Relaxed structures: Fm-3m NdTe(100) on Fm-3m Cu(111)

4 cells of NdTe(100) on 15 of Cu(111), with [01-1] along [3-41]; the film is strained by +3.5% and −0.5% in the plane and −0.1% along its normal. The learned potential PET-MAD placed the film on the substrate, for up to three pairs of terminations. DFT then relaxed up to 6 Å on each side of the interface, with the rest of the substrate held and the rest of the film rigid, and the same atoms of each slab alone.

The interface (90 Cu, 16 Nd and 16 Te atoms), relaxed in r2SCAN+rVV10:
122
Lattice="-2.5239 8.7432 0 -8.8338 -2.1858 0 0 0 36" pbc="T T F"
Cu -7.571 -1.462 6.572
Cu -8.833 0.724 6.572
Cu -6.309 0.724 6.572
Cu -3.785 0.724 6.572
Cu -1.261 0.724 6.572
Cu -10.095 2.909 6.572
Cu -7.571 2.909 6.572
Cu -5.047 2.909 6.572
Cu -2.523 2.909 6.572
Cu -8.833 5.095 6.572
Cu -6.309 5.095 6.572
Cu -3.785 5.095 6.572
Cu -7.571 7.281 6.572
Cu -5.047 7.281 6.572
Cu -2.523 7.281 6.572
Cu -8.834 -0.734 8.599
Cu -6.31 -0.734 8.599
Cu -3.786 -0.734 8.599
Cu -7.572 1.452 8.599
Cu -5.048 1.452 8.599
Cu -2.524 1.452 8.599
Cu -8.834 3.638 8.599
Cu -6.31 3.638 8.599
Cu -3.786 3.638 8.599
Cu -1.262 3.638 8.599
Cu -10.096 5.823 8.599
Cu -7.572 5.824 8.599
Cu -5.048 5.824 8.599
Cu -2.524 5.824 8.599
Cu -3.786 8.009 8.599
Cu -8.829 -2.184 10.632
Cu -7.567 0.002 10.632
Cu -5.043 0.002 10.632
Cu -2.519 0.002 10.632
Cu -8.829 2.188 10.632
Cu -6.305 2.188 10.632
Cu -3.781 2.188 10.632
Cu -1.257 2.188 10.632
Cu -10.091 4.374 10.632
Cu -7.567 4.374 10.632
Cu -5.043 4.374 10.632
Cu -2.519 4.374 10.632
Cu -8.829 6.559 10.632
Cu -6.305 6.559 10.632
Cu -3.781 6.559 10.632
Cu -7.566 -1.463 12.672
Cu -8.817 0.725 12.677
Cu -6.309 0.735 12.697
Cu -3.783 0.726 12.678
Cu -1.263 0.734 12.679
Cu -10.092 2.917 12.66
Cu -7.56 2.914 12.68
Cu -5.037 2.916 12.667
Cu -2.517 2.918 12.688
Cu -8.827 5.102 12.696
Cu -6.306 5.103 12.684
Cu -3.788 5.1 12.695
Cu -7.564 7.291 12.669
Cu -5.03 7.279 12.68
Cu -2.515 7.294 12.683
Cu -8.82 -0.75 14.699
Cu -3.762 -0.751 14.71
Cu -6.308 -0.735 14.701
Cu -7.581 1.475 14.742
Cu -5.036 1.471 14.72
Cu -2.542 1.462 14.713
Cu -8.841 3.628 14.71
Cu -6.271 3.636 14.698
Cu -3.787 3.634 14.748
Cu -1.232 3.655 14.702
Cu -5.064 5.825 14.746
Cu -2.508 5.827 14.688
Cu -7.574 5.858 14.721
Cu -3.77 8.03 14.719
Cu -10.089 5.836 14.763
Cu -7.542 4.362 16.619
Cu -7.563 -0.021 16.713
Cu -5.031 -0.006 16.681
Cu -1.234 2.185 16.664
Cu -2.485 4.356 16.721
Cu -3.744 6.549 16.675
Cu -2.506 -0.017 16.76
Cu -6.29 2.186 16.773
Cu -10.055 4.35 16.779
Cu -8.789 6.556 16.844
Cu -0.008 -0.002 16.876
Cu -8.796 2.183 16.916
Cu -3.746 2.154 16.866
Cu -5.025 4.377 16.85
Cu -6.285 6.541 16.885
Nd -6.149 0.278 19.277
Nd -1.719 1.387 19.306
Nd -7.421 4.638 19.293
Nd -3.016 5.751 19.282
Te -4.582 3.016 19.578
Te -10.241 6.282 19.58
Te -5.844 7.387 19.634
Te -8.995 1.926 19.686
Te -6.157 0.282 22.654
Te -1.738 1.371 22.656
Nd -4.576 3.012 22.745
Te -7.415 4.652 22.655
Te -3.003 5.747 22.654
Nd -10.256 6.291 22.746
Nd -8.997 1.925 22.778
Nd -5.846 7.382 22.757
Te -8.998 1.923 25.802
Te -4.581 3.016 25.802
Te -10.26 6.294 25.802
Te -5.843 7.387 25.802
Nd -6.159 0.282 25.961
Nd -1.742 1.374 25.961
Nd -7.42 4.653 25.961
Nd -3.003 5.746 25.961
Nd -8.988 1.922 28.881
Nd -4.571 3.015 28.881
Nd -10.25 6.293 28.881
Nd -5.833 7.386 28.881
Te -6.149 0.282 29.307
Te -1.732 1.375 29.307
Te -7.411 4.654 29.307
Te -2.994 5.746 29.307

The strained slab of Fm-3m NdTe(100) alone (16 Nd and 16 Te atoms), relaxed in r2SCAN+rVV10:
32
Lattice="-2.5239 8.7432 0 -8.8338 -2.1858 0 0 0 24" pbc="T T F"
Te -9.076 1.965 7.072
Te -4.659 3.058 7.072
Te -10.338 6.337 7.072
Te -5.921 7.43 7.072
Nd -6.236 0.326 7.579
Nd -1.819 1.419 7.579
Nd -7.498 4.698 7.579
Nd -3.081 5.791 7.579
Nd -9.078 1.964 10.316
Nd -4.661 3.057 10.316
Nd -10.34 6.336 10.316
Nd -5.923 7.429 10.316
Te -6.239 0.325 10.583
Te -1.822 1.418 10.583
Te -7.501 4.697 10.583
Te -3.084 5.79 10.583
Te -9.08 1.966 13.544
Te -4.663 3.059 13.544
Te -10.342 6.338 13.544
Te -5.925 7.431 13.544
Nd -6.24 0.325 13.703
Nd -1.823 1.418 13.703
Nd -7.502 4.697 13.703
Nd -3.085 5.789 13.703
Nd -9.07 1.965 16.623
Nd -4.653 3.058 16.623
Nd -10.332 6.337 16.623
Nd -5.915 7.43 16.623
Te -6.23 0.325 17.049
Te -1.814 1.418 17.049
Te -7.492 4.697 17.049
Te -3.075 5.79 17.049
